Relaxed structures: Pnma LaScO3(100) on P-4m2 HgCdTe2(100) [zincblende (110)]

2 cells of LaScO3(100) on 3 of HgCdTe2(100), with [010] along [011]; the film is strained by −0.2% and −1.0% in the plane and +0.5% along its normal. The learned potential PET-MAD placed the film on the substrate, for up to three pairs of terminations. DFT then relaxed up to 6 Å on each side of the interface, with the rest of the substrate held and the rest of the film rigid, and the same atoms of each slab alone.

The interface (15 Cd, 15 Hg, 28 La, 84 O, 28 Sc and 30 Te atoms), relaxed in r2SCAN+rVV10:
200
Lattice="4.6089 6.5552 0 -9.2178 6.5552 0 0 0 56" pbc="T T F"
Te -2.307 4.779 6.859
Te 2.302 4.779 6.859
Te -2.307 11.334 6.859
Hg -4.61 6.106 7.658
Hg -0.001 6.106 7.658
Hg -4.61 12.661 7.658
Cd -2.302 3.359 9.299
Cd 2.307 3.359 9.299
Cd -2.302 9.914 9.299
Te 0.002 1.704 9.401
Te -4.607 8.259 9.401
Te 0.002 8.259 9.401
Hg 0 0 11.682
Te -2.304 4.909 11.682
Te 2.304 4.909 11.682
Hg -4.609 6.555 11.682
Hg 0 6.555 11.682
Te -2.304 11.464 11.682
Te 0 1.646 13.986
Cd -2.304 3.278 13.986
Cd 2.304 3.278 13.986
Te -4.609 8.201 13.986
Te 0 8.201 13.986
Cd -2.304 9.833 13.986
Hg 0 0 16.291
Te -2.304 4.909 16.291
Te 2.304 4.909 16.291
Hg -4.609 6.555 16.291
Hg 0 6.555 16.291
Te -2.304 11.464 16.291
Te 0 1.646 18.595
Cd -2.304 3.278 18.595
Cd 2.304 3.278 18.595
Te -4.609 8.201 18.595
Te 0 8.201 18.595
Cd -2.304 9.833 18.595
Hg 0 0 20.899
Te -2.304 4.909 20.899
Te 2.304 4.909 20.899
Hg -4.609 6.555 20.899
Hg 0 6.555 20.899
Te -2.304 11.464 20.899
Te 0 1.646 23.204
Cd -2.304 3.278 23.204
Cd 2.304 3.278 23.204
Te -4.609 8.201 23.204
Te 0 8.201 23.204
Cd -2.304 9.833 23.204
Te -2.384 5.163 25.226
Hg 0.159 6.358 25.351
Hg -4.94 6.467 25.384
Te 2.539 4.918 25.491
Te -2.483 11.314 25.74
Hg 0.081 0.29 25.759
Cd -2.526 3.064 26.918
Te 0.175 7.874 27.633
Cd -6.554 9.809 27.72
Te -0.07 2.169 27.889
Te -4.559 7.774 27.896
Cd -2.168 9.331 27.912
O -6.066 10.137 29.836
O -3.797 3.289 29.94
O -8.386 6.416 30.045
O -1.399 6.664 30.008
O -2.26 9.669 30.27
La -1.899 4.466 30.597
O 2.332 6.383 30.705
La -6.544 7.729 30.696
Sc -2.885 7.657 30.842
Sc -0.623 1.011 30.859
Sc -5.218 4.3 30.891
Sc 1.729 4.457 30.968
La 0.465 7.718 31.031
La -4.145 10.979 31.046
O 0.82 2.552 31.1
O -3.822 5.821 31.074
O -1.823 2.428 32.006
O 0.026 5.076 32.027
O -6.433 5.662 32.013
O -4.568 8.405 31.962
O -0.025 0.209 32.644
O -4.668 3.418 32.588
O 2.769 4.119 32.611
O -1.908 7.426 32.613
La 0.363 2.822 33.483
La -4.233 6.133 33.478
O -3.701 10.663 33.544
O 0.873 7.403 33.56
Sc -3.009 2.782 33.716
Sc -7.619 6.05 33.737
Sc -0.709 6.075 33.722
Sc -5.292 9.356 33.736
O -6.884 8.011 33.849
O -2.324 4.751 33.879
La 2.778 6.068 34.033
La -1.812 9.304 34.074
O -1.437 2.158 34.942
O 0.393 4.775 34.944
O -4.192 8.059 34.939
O -6.028 5.45 34.953
O -4.193 3.12 35.469
O -8.802 6.397 35.469
O -1.412 7.084 35.464
O -6.021 10.361 35.464
La -1.819 4.398 36.385
La -6.428 7.676 36.385
O 2.287 6.398 36.462
O -2.322 9.675 36.462
Sc -0.714 1.158 36.655
Sc -5.323 4.435 36.655
Sc 1.59 4.436 36.653
Sc -3.019 7.714 36.653
O 0.891 2.477 36.845
O -3.718 5.755 36.845
La 0.387 7.75 36.918
La -4.222 11.027 36.918
O -1.85 2.472 37.831
O -0.025 5.072 37.831
O -6.459 5.749 37.831
O -4.634 8.35 37.831
O -0.022 0.155 38.38
O -4.631 3.433 38.38
O 2.765 4.114 38.378
O -1.844 7.391 38.378
La 0.385 2.835 39.298
La -4.224 6.113 39.298
O 0.89 7.392 39.367
O -3.719 10.669 39.367
Sc -3.02 2.797 39.56
Sc -7.629 6.074 39.56
Sc -0.717 6.074 39.557
Sc -5.326 9.352 39.557
O -2.323 4.758 39.751
La 2.792 6.036 39.828
O -6.931 8.036 39.751
La -1.817 9.314 39.828
O -1.406 2.164 40.746
O 0.414 4.758 40.743
O -6.015 5.442 40.746
O -4.195 8.036 40.743
O -4.193 3.12 41.286
O -8.802 6.397 41.286
O -1.412 7.084 41.28
O -6.021 10.361 41.28
La -1.819 4.398 42.201
La -6.428 7.676 42.201
O 2.287 6.398 42.279
O -2.322 9.675 42.279
Sc -0.714 1.158 42.471
Sc -5.323 4.435 42.471
Sc 1.59 4.436 42.47
Sc -3.019 7.714 42.47
O 0.891 2.477 42.662
O -3.718 5.755 42.662
La 0.387 7.75 42.734
La -4.222 11.027 42.734
O -1.85 2.472 43.648
O -0.025 5.072 43.647
O -6.459 5.749 43.648
O -4.634 8.35 43.647
O -0.022 0.155 44.197
O -4.631 3.433 44.197
O 2.765 4.114 44.195
O -1.844 7.391 44.195
La 0.394 2.829 45.071
La -4.215 6.107 45.071
O 0.877 7.401 45.247
O -3.732 10.678 45.247
Sc -3.037 2.82 45.39
Sc -7.646 6.098 45.39
Sc -0.743 6.082 45.389
Sc -5.352 9.36 45.389
O -2.331 4.762 45.584
O -6.94 8.04 45.584
La 2.82 6.014 45.667
La -1.789 9.291 45.667
O -1.392 2.13 46.493
O 0.453 4.757 46.49
O -6.001 5.408 46.493
O -4.156 8.034 46.49
O -4.222 3.169 47.105
O -8.831 6.447 47.105
O -1.466 7.095 47.097
O -6.075 10.372 47.097
La -1.905 4.452 48.105
O 2.414 6.304 48.14
La -6.514 7.729 48.105
O -2.195 9.582 48.14
Sc -0.8 1.334 48.21
Sc 1.393 4.455 48.211
Sc -5.409 4.612 48.21
Sc -3.215 7.732 48.211
La 0.515 7.65 48.448
La -4.094 10.928 48.448
O 0.848 2.506 48.536
O -3.76 5.783 48.536
O -2.243 2.382 49.152
O -0.072 5.472 49.151
O -6.852 5.659 49.152
O -4.681 8.75 49.151

The strained slab of Pnma LaScO3(100) alone (28 La, 84 O and 28 Sc atoms), relaxed in r2SCAN+rVV10:
140
Lattice="4.6089 6.5552 0 -9.2178 6.5552 0 0 0 33.6" pbc="T T F"
O -3.807 3.202 7.209
O -8.416 6.479 7.209
O -1.365 6.673 7.208
O -5.974 9.95 7.208
O 2.327 6.353 7.824
O -2.282 9.63 7.824
La -1.948 4.484 7.919
La -6.556 7.762 7.919
Sc -0.637 0.973 8.138
Sc -5.246 4.251 8.138
Sc 1.775 4.404 8.135
Sc -2.834 7.682 8.135
O 0.731 2.575 8.188
O -3.878 5.853 8.188
La 0.464 7.687 8.268
La -4.145 10.964 8.268
O -1.826 2.399 9.254
O 0.044 5.056 9.257
O -6.435 5.677 9.254
O -4.565 8.333 9.257
O -0.034 0.184 9.862
O -4.643 3.461 9.862
O 2.717 4.093 9.861
O -1.892 7.371 9.861
La 0.353 2.846 10.689
La -4.256 6.123 10.689
O 0.884 7.383 10.795
O -3.725 10.661 10.795
Sc -3.012 2.764 10.968
Sc -7.621 6.042 10.968
Sc -0.697 6.059 10.968
Sc -5.306 9.337 10.968
O -2.313 4.736 11.075
O -6.922 8.014 11.075
La 2.779 6.03 11.285
La -1.83 9.308 11.285
O -1.426 2.162 12.182
O 0.396 4.759 12.181
O -6.035 5.44 12.182
O -4.213 8.037 12.181
O -4.198 3.108 12.704
O -8.807 6.386 12.704
O -1.417 7.072 12.698
O -6.026 10.35 12.698
La -1.824 4.387 13.619
La -6.433 7.664 13.619
O 2.282 6.386 13.697
O -2.327 9.664 13.697
Sc -0.719 1.146 13.889
Sc -5.328 4.424 13.889
Sc 1.584 4.425 13.887
Sc -3.024 7.702 13.887
O 0.886 2.466 14.08
O -3.723 5.743 14.08
La 0.382 7.738 14.152
La -4.227 11.016 14.152
O -1.855 2.46 15.066
O -0.031 5.061 15.065
O -6.464 5.738 15.066
O -4.639 8.338 15.065
O -0.028 0.143 15.615
O -4.637 3.421 15.615
O 2.759 4.102 15.613
O -1.849 7.38 15.613
La 0.38 2.824 16.532
La -4.229 6.101 16.532
O 0.885 7.38 16.601
O -3.724 10.658 16.601
Sc -3.025 2.785 16.794
Sc -7.634 6.063 16.794
Sc -0.722 6.063 16.792
Sc -5.331 9.341 16.792
O -2.328 4.747 16.986
O -6.937 8.024 16.986
La 2.786 6.025 17.062
La -1.822 9.302 17.062
O -1.411 2.153 17.98
O 0.409 4.747 17.978
O -6.02 5.431 17.98
O -4.2 8.025 17.978
O -4.198 3.108 18.52
O -8.807 6.386 18.52
O -1.417 7.072 18.514
O -6.026 10.35 18.514
La -1.824 4.387 19.436
La -6.433 7.664 19.436
O 2.282 6.386 19.513
O -2.327 9.664 19.513
Sc -0.719 1.146 19.706
Sc -5.328 4.424 19.706
Sc 1.584 4.425 19.704
Sc -3.024 7.702 19.704
O 0.886 2.466 19.896
O -3.723 5.743 19.896
La 0.382 7.738 19.969
La -4.227 11.016 19.969
O -1.855 2.46 20.882
O -0.031 5.061 20.882
O -6.464 5.738 20.882
O -4.639 8.338 20.882
O -0.028 0.143 21.431
O -4.637 3.421 21.431
O 2.759 4.102 21.429
O -1.849 7.38 21.429
La 0.389 2.818 22.305
La -4.22 6.095 22.305
O 0.872 7.389 22.481
O -3.737 10.667 22.481
Sc -3.042 2.809 22.625
Sc -7.651 6.086 22.625
Sc -0.748 6.071 22.624
Sc -5.357 9.348 22.624
O -2.336 4.751 22.819
O -6.945 8.028 22.819
La 2.815 6.002 22.902
La -1.794 9.28 22.902
O -1.397 2.119 23.727
O 0.448 4.745 23.724
O -6.006 5.396 23.727
O -4.161 8.023 23.724
O -4.227 3.157 24.339
O -8.836 6.435 24.339
O -1.472 7.083 24.332
O -6.081 10.361 24.332
La -1.91 4.44 25.34
La -6.519 7.718 25.34
Sc -0.805 1.323 25.444
Sc 1.388 4.443 25.445
Sc -5.414 4.6 25.444
O 2.408 6.293 25.375
Sc -3.221 7.721 25.445
O -2.2 9.57 25.375
La 0.509 7.639 25.682
La -4.099 10.916 25.682
O 0.843 2.494 25.77
O -3.766 5.772 25.77
O -2.248 2.37 26.387
O -0.077 5.461 26.386
O -6.857 5.648 26.387
O -4.686 8.738 26.386

The interface (15 Cd, 15 Hg, 28 La, 84 O, 28 Sc and 30 Te atoms), relaxed in r2SCAN+rVV10:
200
Lattice="4.6089 6.5552 0 -9.2178 6.5552 0 0 0 56" pbc="T T F"
Te 0.003 1.511 6.79
Te -4.606 8.066 6.79
Te 0.003 8.066 6.79
Cd -2.301 2.846 7.611
Cd -6.91 9.401 7.611
Cd -2.301 9.401 7.611
Hg 0.003 0.12 9.213
Hg -4.606 6.675 9.213
Hg 0.003 6.675 9.213
Te -6.912 4.975 9.382
Te -2.304 4.975 9.382
Te 2.305 4.975 9.382
Te 0 1.646 11.636
Cd -2.304 3.278 11.636
Cd 2.304 3.278 11.636
Te -4.609 8.201 11.636
Te 0 8.201 11.636
Cd -2.304 9.833 11.636
Hg 0 0 13.94
Te -2.304 4.909 13.94
Te 2.304 4.909 13.94
Hg -4.609 6.555 13.94
Hg 0 6.555 13.94
Te -2.304 11.464 13.94
Te 0 1.646 16.245
Cd -2.304 3.278 16.245
Cd 2.304 3.278 16.245
Te -4.609 8.201 16.245
Te 0 8.201 16.245
Cd -2.304 9.833 16.245
Hg 0 0 18.549
Te -2.304 4.909 18.549
Te 2.304 4.909 18.549
Hg -4.609 6.555 18.549
Hg 0 6.555 18.549
Te -2.304 11.464 18.549
Te 0 1.646 20.853
Cd -2.304 3.278 20.853
Cd 2.304 3.278 20.853
Te -4.609 8.201 20.853
Te 0 8.201 20.853
Cd -2.304 9.833 20.853
Hg 0 0 23.158
Te -2.304 4.909 23.158
Te 2.304 4.909 23.158
Hg -4.609 6.555 23.158
Hg 0 6.555 23.158
Te -2.304 11.464 23.158
Te -4.616 8.443 25.203
Cd 2.139 3.248 25.427
Cd -2.112 9.71 25.353
Te 0.209 8.168 25.504
Te -0.129 1.622 25.552
Cd -2.306 3.551 25.707
Hg -4.851 6.329 26.884
Hg -4.464 12.542 27.307
Hg 0.277 6.447 27.714
Te -2.14 11.165 27.691
Te 2.411 4.556 27.885
Te -2.403 5.345 27.885
O 0.934 6.803 29.909
O -6.037 6.522 30.024
O -3.618 9.925 30.044
O -1.388 3.134 30.094
O -4.495 12.905 30.58
La -4.15 7.727 30.676
O 0.089 9.645 30.717
La 0.444 4.441 30.779
Sc -2.856 4.26 30.928
Sc -5.092 10.936 30.926
Sc -7.465 7.541 30.978
Sc -0.495 7.715 31.018
O -1.427 5.817 31.128
La 2.86 7.674 31.117
O -6.06 9.085 31.118
La -1.771 10.976 31.126
O 2.413 5.087 32.046
O 0.56 2.384 32.093
O -4.053 5.677 32.072
O -2.199 8.333 32.088
O -2.256 3.462 32.7
O -6.876 6.7 32.686
O 0.535 7.375 32.668
O -4.125 10.657 32.686
La -1.871 6.088 33.537
La -6.457 9.385 33.538
O 3.279 7.372 33.622
O -1.345 10.655 33.628
Sc -0.627 2.757 33.807
Sc -5.232 6.038 33.796
Sc 1.694 6.055 33.804
Sc -2.93 9.327 33.798
O 0.09 4.724 33.912
O -4.537 8.002 33.949
La 0.559 9.316 34.109
La -4.047 12.566 34.124
O 0.962 2.158 35.021
O 2.794 4.758 35.006
O -3.656 5.414 35.011
O -1.825 8.028 35.011
O -1.809 3.099 35.538
O -6.418 6.377 35.538
O 0.972 7.063 35.532
O -3.637 10.341 35.532
La 0.565 4.378 36.453
La -4.044 7.655 36.453
O 0.062 9.655 36.531
O -4.547 12.932 36.531
Sc -2.939 4.415 36.723
Sc -7.548 7.692 36.723
Sc -0.635 7.693 36.721
Sc -5.244 10.971 36.721
O -1.334 5.734 36.914
O -5.943 9.012 36.914
La 2.771 7.729 36.986
La -1.838 11.007 36.986
O 0.534 2.451 37.9
O 2.358 5.051 37.899
O -4.075 5.729 37.9
O -2.25 8.329 37.899
O -2.248 3.412 38.449
O -6.856 6.69 38.449
O 0.54 7.371 38.447
O -4.069 10.648 38.447
La -1.84 6.092 39.366
O 3.274 7.371 39.435
La -6.449 9.37 39.366
O -1.335 10.649 39.435
Sc -0.636 2.776 39.628
Sc -5.245 6.054 39.628
Sc 1.667 6.054 39.626
Sc -2.942 9.332 39.626
O 0.061 4.738 39.82
O -4.548 8.015 39.82
La 0.567 9.293 39.896
La -4.042 12.571 39.896
O 0.978 2.144 40.814
O 2.798 4.738 40.812
O -3.631 5.421 40.814
O -1.811 8.015 40.812
O 0.972 7.063 41.348
O -3.637 10.341 41.348
O -1.809 3.099 41.354
O -6.418 6.377 41.354
La 0.565 4.378 42.27
La -4.044 7.655 42.27
O 0.062 9.655 42.347
O -4.547 12.932 42.347
Sc -2.939 4.415 42.539
Sc -7.548 7.692 42.539
Sc -0.635 7.693 42.538
Sc -5.244 10.971 42.538
O -1.334 5.734 42.73
O -5.943 9.012 42.73
La 2.771 7.729 42.803
La -1.838 11.007 42.803
O 0.534 2.451 43.716
O 2.358 5.051 43.716
O -4.075 5.729 43.716
O -2.25 8.329 43.716
O -2.248 3.412 44.265
O -6.856 6.69 44.265
O 0.54 7.371 44.263
O -4.069 10.648 44.263
La -1.831 6.086 45.139
La -6.44 9.364 45.139
O 3.261 7.38 45.315
O -1.348 10.658 45.315
Sc -0.653 2.8 45.459
Sc -5.262 6.077 45.459
Sc 1.641 6.062 45.458
Sc -2.968 9.339 45.458
O 0.053 4.742 45.652
O -4.556 8.019 45.652
La 0.595 9.271 45.736
La -4.014 12.549 45.736
O 0.992 2.11 46.561
O 2.837 4.736 46.558
O -3.617 5.387 46.561
O -1.772 8.014 46.558
O -1.838 3.148 47.173
O -6.447 6.426 47.173
O 0.917 7.074 47.166
O -3.692 10.352 47.166
La 0.478 4.431 48.174
La -4.13 7.709 48.174
O 0.189 9.561 48.209
O -4.42 12.839 48.209
Sc -3.025 4.591 48.278
Sc -0.832 7.712 48.279
Sc -7.634 7.869 48.278
Sc -5.44 10.99 48.279
La 2.899 7.63 48.516
La -1.71 10.907 48.516
O -1.377 5.763 48.604
O -5.985 9.04 48.604
O 0.141 2.361 49.221
O 2.312 5.452 49.219
O -4.468 5.639 49.221
O -2.297 8.729 49.219
